Relaxed point defects in Y2Ru2O7 (Fd-3m)

Each is one defect in a periodic cell, named by the atoms that it adds and removes. Nearby atoms may have rearranged, and its site needn't be the most stable one. Unless it was free, the lattice is the bulk crystal's, which may come from another functional.

One interstitial P atom (O56PRu16Y16, net moment 0.6 μB), relaxed in r2SCAN with the lattice free:
89
Lattice="0.0301 10.1792 0.0268 5.0688 -5.0478 10.1461 20.3936 0.1135 20.2899" pbc="T T T"
O 1.278 1.295 1.343
O 1.301 4.248 1.292
Y 5.081 -0.009 5.095
Ru 2.564 2.576 5.072
Y 2.625 7.649 5.088
O 3.769 3.878 5.937
O 3.464 1.285 6.331
O 4.21 6.424 6.312
O 3.851 -1.261 6.729
Ru 6.222 5.296 7.447
Y 5.064 2.475 7.644
Ru 5.164 7.638 7.674
O 5.963 -1.129 8.845
O 6.501 3.885 8.878
O 6.317 6.6 8.882
O 6.387 1.327 9.3
Y 10.196 0.069 10.144
Ru 7.629 2.63 10.123
Ru 5.097 0.054 10.166
Y 7.603 -2.383 10.253
O 8.939 3.882 10.988
O 9.307 6.437 11.345
O 8.528 1.366 11.392
O 6.385 3.487 11.441
O 11.47 4.287 11.439
O 8.944 -1.17 11.798
Ru 7.675 0.087 12.676
Y 10.184 2.561 12.694
Y 7.685 5.163 12.694
Ru 10.221 7.7 12.659
O 11.484 6.41 13.54
O 11.06 -1.197 13.845
O 8.916 -3.363 13.923
O 8.941 3.868 13.95
O 8.959 0.95 13.951
O 11.863 3.865 13.952
O 14.061 8.984 14.017
O 11.525 1.321 14.358
Y 12.731 7.584 15.13
Ru 10.23 0.016 15.232
Ru 12.76 2.666 15.183
O 14.049 3.943 16.065
O 11.389 -1.187 16.293
O 11.458 -3.832 16.477
O 13.872 1.403 16.468
O 11.526 3.451 16.518
O 14.431 6.527 16.476
O 14.089 -0.963 16.978
P 13.417 0.332 17.52
Y 15.474 2.78 17.752
Y 12.771 5.163 17.78
Ru 15.366 7.704 17.798
Y 17.873 10.271 17.778
O 16.59 6.434 18.595
O 14.078 0.871 18.823
O 14.005 -3.333 19.004
O 16.217 -1.208 19.049
O 19.055 1.763 18.978
O 14.052 3.864 19.05
O 17.006 3.952 19.03
O 19.12 9.002 19.048
O 19.118 6.091 19.053
O 16.545 1.386 19.444
Ru 15.333 0.058 20.311
Ru 17.858 2.65 20.298
Y 17.895 7.717 20.323
Y 20.34 0.101 20.383
O 19.153 3.913 21.167
O 16.55 -3.716 21.549
O 16.575 3.522 21.543
O 18.72 1.382 21.577
O 19.533 6.473 21.594
O 19.085 -1.176 21.968
Ru 17.824 0.101 22.833
Ru 20.436 7.782 22.849
Y 20.381 2.651 22.854
Y 17.857 5.2 22.859
O 21.732 6.518 23.7
O 19.129 -3.288 24.086
O 21.265 -1.126 24.091
O 19.13 0.995 24.075
O 22.107 3.954 24.077
O 21.687 1.412 24.513
Y 20.563 5.235 25.238
Ru 20.404 0.149 25.357
O 21.679 -3.666 26.612
O 21.702 -0.725 26.617
O 21.654 3.539 26.632
Ru 22.965 0.137 27.885
